Relaxed structures: F-43m CdS(110) on P-3m1 Ba3MgNb2O9(01-11)

4 cells of CdS(110) on 2 of Ba3MgNb2O9(01-11), with [001] along [2-1-10]; the film is strained by +4.4% and −1.7% in the plane and −0.9% along its normal. The learned potential PET-MAD placed the film on the substrate, for up to three pairs of terminations. DFT then relaxed up to 6 Å on each side of the interface, with the rest of the substrate held and the rest of the film rigid, and the same atoms of each slab alone.

The interface (30 Ba, 44 Cd, 10 Mg, 20 Nb, 90 O and 44 S atoms), relaxed in r2SCAN+rVV10:
238
Lattice="5.7618 0 0 0 17.3101 0 0 0 56" pbc="T T F"
O 1.377 1.495 7.062
O 4.388 1.495 7.062
O 1.434 4.282 7.053
O 4.33 4.282 7.06
O 1.501 7.085 7.07
O 4.263 7.087 7.067
Mg 0.001 8.623 7.072
O 1.507 10.15 7.062
O 4.258 10.15 7.062
O 1.449 12.937 7.06
O 4.315 12.937 7.053
O 1.382 15.742 7.067
O 4.382 15.74 7.07
Mg 2.882 17.278 7.072
Nb 0.003 2.79 7.163
Nb 2.883 5.791 7.182
Nb 2.883 11.445 7.163
Nb 0.002 14.446 7.182
Ba 2.883 2.836 9.008
Ba 0.002 5.759 8.995
Ba 2.881 8.603 8.996
Ba 0.003 11.491 9.008
Ba 2.883 14.414 8.995
Ba 0 17.258 8.996
O 0.002 2.853 9.071
O 2.881 5.711 9.05
O 2.883 11.508 9.071
O 0 14.366 9.05
O 0.001 8.642 9.152
O 2.882 17.297 9.152
O 1.435 1.417 11.134
O 4.33 1.419 11.132
O 1.397 4.232 11.125
O 4.365 4.232 11.126
Mg 2.88 5.739 11.139
O 4.363 7.24 11.149
Nb 5.761 8.548 11.068
O 1.449 10.074 11.132
O 4.315 10.072 11.134
O 1.484 12.887 11.126
O 4.278 12.887 11.125
Mg 5.761 14.394 11.139
O 1.482 15.895 11.149
Nb 2.88 17.203 11.068
Nb 5.761 2.922 11.219
O 1.398 7.24 11.151
Nb 2.88 11.577 11.219
O 4.279 15.895 11.151
O 0 2.845 13.11
O 2.881 11.5 13.11
Ba 2.881 2.86 13.175
Ba 0 5.746 13.176
O 2.881 5.761 13.242
O 0 8.63 13.176
Ba 2.881 8.63 13.176
Ba 0 11.515 13.175
O 0 14.416 13.242
Ba 2.881 14.401 13.176
Ba 0 17.285 13.176
O 2.881 17.285 13.176
O 1.48 1.368 15.204
O 4.282 1.368 15.204
Mg 0 2.865 15.214
O 1.48 4.361 15.225
O 4.282 4.361 15.225
Nb 2.881 5.677 15.163
O 1.441 7.192 15.214
O 4.321 7.192 15.214
O 1.401 10.023 15.204
O 4.36 10.023 15.204
Mg 2.881 11.52 15.214
O 1.401 13.016 15.225
O 4.36 13.016 15.225
Nb 0 14.332 15.163
O 1.441 15.847 15.214
O 4.321 15.847 15.214
Nb 2.881 0.052 15.265
Nb 0 8.707 15.265
O 0 8.623 17.187
O 2.881 17.278 17.187
O 0 2.884 17.319
Ba 2.881 2.869 17.253
Ba 0 5.754 17.253
O 2.881 5.754 17.253
Ba 2.881 8.638 17.252
Ba 0 11.524 17.253
O 2.881 11.539 17.319
O 0 14.409 17.253
Ba 2.881 14.409 17.253
Ba 0 17.293 17.252
Nb 0 2.8 19.24
Nb 2.881 11.455 19.24
O 1.401 1.484 19.302
O 4.36 1.484 19.302
O 1.441 4.315 19.291
O 4.321 4.315 19.291
Nb 2.881 5.83 19.343
O 1.48 7.146 19.281
O 4.282 7.146 19.281
Mg 0 8.643 19.291
O 1.48 10.139 19.302
O 4.282 10.139 19.302
O 1.441 12.97 19.291
O 4.321 12.97 19.291
Nb 0 14.485 19.343
O 1.401 15.801 19.281
O 4.36 15.801 19.281
Mg 2.881 17.298 19.291
O 0.018 2.886 21.313
Ba 2.876 2.855 21.315
O 2.87 5.743 21.264
Ba 0.002 5.772 21.323
Ba 2.877 8.641 21.321
Ba 5.761 11.512 21.308
O 2.863 11.579 21.322
O 0.009 14.401 21.269
Ba 2.877 14.429 21.336
Ba 5.757 17.301 21.316
O 0.021 8.673 21.399
O 2.861 17.272 21.418
O 4.346 1.421 23.289
O 4.366 4.248 23.336
O 4.307 10.118 23.296
Mg 5.74 14.403 23.328
O 1.422 1.423 23.359
Nb 5.747 2.911 23.42
O 1.391 4.25 23.406
Mg 2.887 5.746 23.414
O 1.397 7.26 23.427
O 4.36 7.263 23.357
Nb 5.753 8.596 23.363
O 1.448 10.117 23.361
Nb 2.884 11.575 23.448
O 4.279 12.945 23.407
O 4.282 15.872 23.441
Nb 2.874 17.24 23.399
O 1.461 12.942 23.479
O 1.451 15.882 23.511
O 2.974 0.142 25.316
O 5.691 2.795 25.338
Ba 5.719 5.774 25.307
O 5.687 8.776 25.331
O 2.96 11.456 25.33
Ba 5.75 11.559 25.319
Ba 5.734 17.244 25.326
Ba 2.868 3.045 25.38
Ba 2.875 8.44 25.383
Ba 2.864 14.423 25.398
O 3.041 5.749 25.477
O 5.492 14.389 25.919
Cd 5.705 14.347 28.02
S 1.414 7.775 28.34
S 1.325 12.122 28.288
S 1.365 16.539 28.278
S 1.426 3.55 28.361
Cd 0.327 9.944 28.843
Cd 0.359 1.381 28.904
Cd 0.367 5.662 29.057
S 4.28 14.322 30.221
Cd 2.786 12.269 30.309
Cd 2.796 16.373 30.321
Cd 2.884 3.47 30.435
Cd 2.866 7.871 30.42
S 4.16 10.04 30.434
S 4.169 1.294 30.455
S 4.169 5.673 30.547
S 1.327 12.185 32.433
Cd 5.644 14.319 32.389
S 1.326 16.456 32.435
Cd 5.709 1.289 32.502
S 1.303 3.482 32.457
S 1.302 7.858 32.455
Cd 5.696 10.048 32.486
Cd 5.758 5.671 32.564
S 4.175 1.34 34.508
Cd 2.8 3.503 34.509
S 4.175 5.667 34.508
Cd 2.8 7.831 34.509
S 4.175 9.995 34.508
Cd 2.8 12.158 34.509
S 4.175 14.322 34.508
Cd 2.8 16.486 34.509
Cd 5.681 1.339 36.564
S 1.294 3.504 36.562
Cd 5.681 5.667 36.564
S 1.294 7.831 36.562
Cd 5.681 9.995 36.564
S 1.294 12.159 36.562
Cd 5.681 14.322 36.564
S 1.294 16.486 36.562
S 4.175 1.34 38.617
Cd 2.8 3.503 38.618
S 4.175 5.667 38.617
Cd 2.8 7.831 38.618
S 4.175 9.995 38.617
Cd 2.8 12.158 38.618
S 4.175 14.322 38.617
Cd 2.8 16.486 38.618
Cd 5.681 1.339 40.673
S 1.294 3.504 40.672
Cd 5.681 5.667 40.673
S 1.294 7.831 40.672
Cd 5.681 9.995 40.673
S 1.294 12.159 40.672
Cd 5.681 14.322 40.673
S 1.294 16.486 40.672
S 4.175 1.34 42.726
Cd 2.8 3.503 42.728
S 4.175 5.667 42.726
Cd 2.8 7.831 42.728
S 4.175 9.995 42.726
Cd 2.8 12.158 42.728
S 4.175 14.322 42.726
Cd 2.8 16.486 42.728
Cd 5.721 1.35 44.728
Cd 5.721 5.677 44.728
Cd 5.721 10.005 44.728
Cd 5.721 14.332 44.728
S 1.33 3.514 44.803
S 1.33 7.842 44.803
S 1.33 12.169 44.803
S 1.33 16.497 44.803
S 4.197 1.36 46.785
S 4.197 5.688 46.785
S 4.197 10.015 46.785
S 4.197 14.343 46.785
Cd 2.835 3.524 46.92
Cd 2.835 7.851 46.92
Cd 2.835 12.179 46.92
Cd 2.835 16.506 46.92
Cd 0.359 1.364 48.392
Cd 0.359 5.692 48.392
Cd 0.359 10.019 48.392
Cd 0.359 14.347 48.392
S 1.411 3.527 48.989
S 1.411 7.855 48.989
S 1.411 12.182 48.989
S 1.411 16.51 48.989

The strained slab of F-43m CdS(110) alone (44 Cd and 44 S atoms), relaxed in r2SCAN+rVV10:
88
Lattice="5.7618 0 0 0 17.3101 0 0 0 34.56" pbc="T T F"
S 1.371 3.514 6.91
S 1.372 7.841 6.908
S 1.371 12.168 6.91
S 1.371 16.496 6.909
Cd 0.32 1.351 7.507
Cd 0.32 5.678 7.506
Cd 0.32 10.005 7.506
Cd 0.319 14.333 7.506
Cd 2.798 3.509 8.979
Cd 2.798 7.838 8.979
Cd 2.798 12.165 8.98
Cd 2.798 16.492 8.979
S 4.16 1.346 9.115
S 4.157 5.673 9.114
S 4.16 10.002 9.115
S 4.159 14.329 9.115
S 1.293 3.501 11.094
S 1.293 7.828 11.094
S 1.293 12.156 11.095
S 1.293 16.482 11.094
Cd 5.685 1.336 11.17
Cd 5.684 5.664 11.169
Cd 5.685 9.991 11.17
Cd 5.684 14.318 11.169
S 4.137 1.326 13.17
Cd 2.762 3.489 13.171
S 4.137 5.653 13.17
Cd 2.762 7.817 13.171
S 4.137 9.981 13.17
Cd 2.762 12.144 13.171
S 4.137 14.308 13.17
Cd 2.762 16.472 13.171
Cd 5.643 1.325 15.226
S 1.256 3.49 15.225
Cd 5.643 5.653 15.226
S 1.256 7.817 15.225
Cd 5.643 9.981 15.226
S 1.256 12.145 15.225
Cd 5.643 14.308 15.226
S 1.256 16.472 15.225
S 4.137 1.326 17.279
Cd 2.762 3.489 17.281
S 4.137 5.653 17.279
Cd 2.762 7.817 17.281
S 4.137 9.981 17.279
Cd 2.762 12.144 17.281
S 4.137 14.308 17.279
Cd 2.762 16.472 17.281
Cd 5.643 1.325 19.335
S 1.256 3.49 19.334
Cd 5.643 5.653 19.335
S 1.256 7.817 19.334
Cd 5.643 9.981 19.335
S 1.256 12.145 19.334
Cd 5.643 14.308 19.335
S 1.256 16.472 19.334
S 4.137 1.326 21.389
Cd 2.762 3.489 21.39
S 4.137 5.653 21.389
Cd 2.762 7.817 21.39
S 4.137 9.981 21.389
Cd 2.762 12.144 21.39
S 4.137 14.308 21.389
Cd 2.762 16.472 21.39
Cd 5.683 1.336 23.39
Cd 5.683 5.663 23.39
Cd 5.683 9.991 23.39
Cd 5.683 14.318 23.39
S 1.292 3.5 23.466
S 1.292 7.828 23.466
S 1.292 12.155 23.466
S 1.292 16.483 23.466
S 4.159 1.346 25.447
S 4.159 5.674 25.447
S 4.159 10.001 25.447
S 4.159 14.329 25.447
Cd 2.797 3.51 25.582
Cd 2.797 7.837 25.582
Cd 2.797 12.165 25.582
Cd 2.797 16.492 25.582
Cd 0.321 1.351 27.055
Cd 0.321 5.678 27.055
Cd 0.321 10.005 27.055
Cd 0.321 14.333 27.055
S 1.373 3.513 27.652
S 1.373 7.841 27.652
S 1.373 12.168 27.652
S 1.373 16.496 27.652

The interface (30 Ba, 44 Cd, 10 Mg, 20 Nb, 90 O and 44 S atoms), relaxed in r2SCAN+rVV10:
238
Lattice="5.7618 0 0 0 17.3101 0 0 0 56" pbc="T T F"
O 5.761 8.629 7.292
O 2.88 17.284 7.292
O 5.761 2.832 7.428
O 2.881 5.715 7.438
O 2.88 11.487 7.428
O 0 14.37 7.438
Ba 2.885 2.678 7.467
Ba 0.005 5.959 7.46
Ba 2.886 8.606 7.497
Ba 0.004 11.333 7.467
Ba 2.886 14.614 7.46
Ba 0.005 17.261 7.497
O 1.397 1.469 9.418
O 4.365 1.47 9.418
Nb 0.002 2.818 9.354
O 1.425 4.285 9.405
O 4.331 4.281 9.406
Nb 2.883 5.786 9.414
O 1.478 7.128 9.408
O 4.286 7.128 9.407
Mg 0.001 8.635 9.39
O 1.484 10.125 9.418
O 4.278 10.124 9.418
Nb 2.883 11.473 9.354
O 1.45 12.936 9.406
O 4.306 12.94 9.405
Nb 0.002 14.441 9.414
O 1.405 15.783 9.407
O 4.359 15.783 9.408
Mg 2.882 17.29 9.39
O 2.881 5.702 11.385
O 0 14.357 11.385
O 0 2.853 11.469
Ba 2.884 2.869 11.486
Ba 0.002 5.744 11.476
O -0.001 8.639 11.534
Ba 2.882 8.611 11.468
Ba 0.003 11.524 11.486
O 2.881 11.508 11.469
Ba 2.883 14.399 11.476
Ba 0.001 17.266 11.468
O 2.88 17.294 11.534
O 1.441 1.414 13.505
O 4.321 1.414 13.505
O 1.401 4.245 13.494
O 4.36 4.245 13.494
Mg 2.881 5.741 13.505
O 1.401 7.238 13.515
O 4.36 7.238 13.515
Nb 0 8.554 13.454
O 1.441 10.069 13.505
O 4.321 10.069 13.505
O 1.48 12.9 13.494
O 4.282 12.9 13.494
Mg 0 14.396 13.505
O 1.48 15.893 13.515
O 4.282 15.893 13.515
Nb 2.881 17.209 13.454
Nb 0 2.929 13.556
Nb 2.881 11.584 13.556
O 0 2.845 15.477
Ba 2.881 2.86 15.543
Ba 0 5.746 15.544
O 0 8.63 15.543
Ba 2.881 8.63 15.543
Ba 0 11.515 15.543
O 2.881 11.5 15.477
Ba 2.881 14.401 15.544
Ba 0 17.285 15.543
O 2.881 17.285 15.543
O 2.881 5.761 15.609
O 0 14.416 15.609
Nb 2.881 5.677 17.531
Nb 0 14.332 17.531
Nb 2.881 0.052 17.633
O 1.48 1.368 17.571
O 4.282 1.368 17.571
Mg 0 2.865 17.582
O 1.48 4.361 17.593
O 4.282 4.361 17.593
O 1.441 7.192 17.582
O 4.321 7.192 17.582
Nb 0 8.707 17.633
O 1.401 10.023 17.571
O 4.36 10.023 17.571
Mg 2.881 11.52 17.582
O 1.401 13.016 17.593
O 4.36 13.016 17.593
O 1.441 15.847 17.582
O 4.321 15.847 17.582
Ba 2.881 2.869 19.621
Ba 0 5.754 19.62
O 2.881 5.754 19.62
O 0 8.623 19.555
Ba 2.881 8.638 19.62
Ba 0 11.524 19.621
O 0 14.409 19.62
Ba 2.881 14.409 19.62
Ba 0 17.293 19.62
O 2.881 17.278 19.555
O 0 2.884 19.686
O 2.881 11.539 19.686
Nb 5.745 2.817 21.589
O 1.476 7.143 21.619
Mg 0.012 8.659 21.621
O 1.492 10.155 21.622
Nb 2.881 11.477 21.578
O 1.462 12.96 21.612
O 1.413 15.801 21.619
O 1.378 1.51 21.685
O 4.354 1.513 21.716
O 1.418 4.304 21.656
O 4.322 4.305 21.701
Nb 2.863 5.826 21.74
O 4.278 7.134 21.703
O 4.282 10.154 21.684
O 4.322 12.955 21.658
Nb 0.016 14.503 21.694
O 4.372 15.803 21.667
Mg 2.877 17.308 21.686
O 2.766 5.711 23.639
O 0.08 14.297 23.578
Ba 5.76 5.749 23.738
Ba 2.892 8.703 23.682
O 0.145 8.823 23.672
Ba 0.042 11.571 23.732
Ba 2.9 14.386 23.692
Ba 0.015 0.007 23.802
O 2.814 0.055 23.76
Ba 2.755 2.817 23.838
O 2.796 11.518 23.78
O 0.07 2.905 23.888
O 4.401 7.354 25.379
O 4.349 15.837 25.42
O 4.206 4.329 25.549
Nb 0.023 8.621 25.507
O 1.345 7.269 25.627
O 4.332 10.104 25.64
O 4.33 12.914 25.629
Mg 0.009 14.41 25.6
O 1.525 15.773 25.588
Nb 2.89 17.058 25.646
O 4.39 1.357 25.679
Mg 2.978 6.026 25.721
Nb 5.435 2.988 25.827
Nb 3.011 11.632 25.781
O 1.565 12.937 25.932
O 1.458 10.011 25.968
O 1.583 1.226 26.063
O 1.135 4.067 26.351
Cd 2.16 9.207 28.051
Cd 2.169 13.857 28.078
S 3.866 2.946 28.22
S 3.236 6.958 28.173
S 3.18 16.147 28.231
Cd 2.061 1.196 28.276
Cd 2.046 4.688 28.345
S 3.214 11.524 28.326
S 0.483 9.322 30.014
S 0.477 13.775 30.01
Cd 4.912 15.98 30.046
Cd 4.87 7.151 30.069
Cd 5.008 11.543 30.127
S 0.543 0.799 30.214
S 0.523 5.042 30.277
Cd 4.935 2.913 30.46
Cd 1.984 9.41 32.117
Cd 1.992 13.708 32.116
Cd 2.075 0.637 32.225
Cd 2.093 5.156 32.25
S 3.433 7.29 32.186
S 3.41 11.556 32.155
S 3.449 15.829 32.164
S 3.29 2.893 32.319
S 0.53 0.736 34.235
Cd 4.917 2.899 34.236
S 0.53 5.063 34.235
Cd 4.917 7.226 34.236
S 0.53 9.391 34.235
Cd 4.917 11.554 34.236
S 0.53 13.718 34.235
Cd 4.917 15.881 34.236
Cd 2.036 0.735 36.291
S 3.411 2.899 36.289
Cd 2.036 5.063 36.291
S 3.411 7.227 36.289
Cd 2.036 9.39 36.291
S 3.411 11.554 36.289
Cd 2.036 13.718 36.291
S 3.411 15.882 36.289
S 0.53 0.736 38.344
Cd 4.917 2.899 38.346
S 0.53 5.063 38.344
Cd 4.917 7.226 38.346
S 0.53 9.391 38.344
Cd 4.917 11.554 38.346
S 0.53 13.718 38.344
Cd 4.917 15.881 38.346
Cd 2.036 0.735 40.4
S 3.411 2.899 40.399
Cd 2.036 5.063 40.4
S 3.411 7.227 40.399
Cd 2.036 9.39 40.4
S 3.411 11.554 40.399
Cd 2.036 13.718 40.4
S 3.411 15.882 40.399
S 0.53 0.736 42.453
Cd 4.917 2.899 42.455
S 0.53 5.063 42.453
Cd 4.917 7.226 42.455
S 0.53 9.391 42.453
Cd 4.917 11.554 42.455
S 0.53 13.718 42.453
Cd 4.917 15.881 42.455
Cd 2.076 0.746 44.455
S 3.447 2.91 44.53
Cd 2.076 5.073 44.455
S 3.447 7.237 44.53
Cd 2.076 9.401 44.455
S 3.447 11.565 44.53
Cd 2.076 13.728 44.455
S 3.447 15.892 44.53
S 0.552 0.756 46.512
S 0.552 5.083 46.512
S 0.552 9.411 46.512
S 0.552 13.739 46.512
Cd 4.952 2.92 46.647
Cd 4.952 7.247 46.647
Cd 4.952 11.575 46.647
Cd 4.952 15.902 46.647
Cd 2.476 0.76 48.119
Cd 2.476 5.088 48.119
Cd 2.476 9.415 48.119
Cd 2.476 13.743 48.119
S 3.528 2.923 48.716
S 3.528 7.25 48.716
S 3.528 11.578 48.716
S 3.528 15.905 48.716
